Relaxed crystal structures

La2Ni2O5 (Pbam), relaxed in r2SCAN+U:
{"group": "Pbam", "cell": {"a": 5.5, "b": 10.373, "c": 3.991}, "sites": [["La", "4g", 0.3017, 0.3685, 0], ["Ni", "4h", 0.2814, 0.1226, 0.5], ["O", "4g", 0.2936, 0.1056, 0], ["O", "4h", 0.5992, 0.2117, 0.5], ["O", "2b", 0, 0, 0.5]]}

La4Ni3O9 (Immm), relaxed in r2SCAN+U:
{"group": "Immm", "cell": {"a": 3.8, "b": 3.864, "c": 28.253}, "sites": [["La", "4i", 0, 0, 0.425], ["La", "4i", 0, 0, 0.3012], ["Ni", "2a", 0, 0, 0], ["Ni", "4i", 0, 0, 0.1407], ["O", "2d", 0.5, 0, 0.5], ["O", "4i", 0, 0, 0.0648], ["O", "4i", 0, 0, 0.2177], ["O", "4j", 0.5, 0, 0.1371], ["O", "4j", 0.5, 0, 0.3613]]}

La2NiO4 (Cmce), relaxed in PBE+U:
{"group": "Cmce", "cell": {"a": 5.537, "b": 12.448, "c": 5.721}, "sites": [["Ni", "4a", 0, 0, 0], ["La", "8f", 0, 0.3627, 0.9845], ["O", "8e", 0.25, -0.0183, 0.25], ["O", "8f", 0, 0.1799, 0.0687]]}
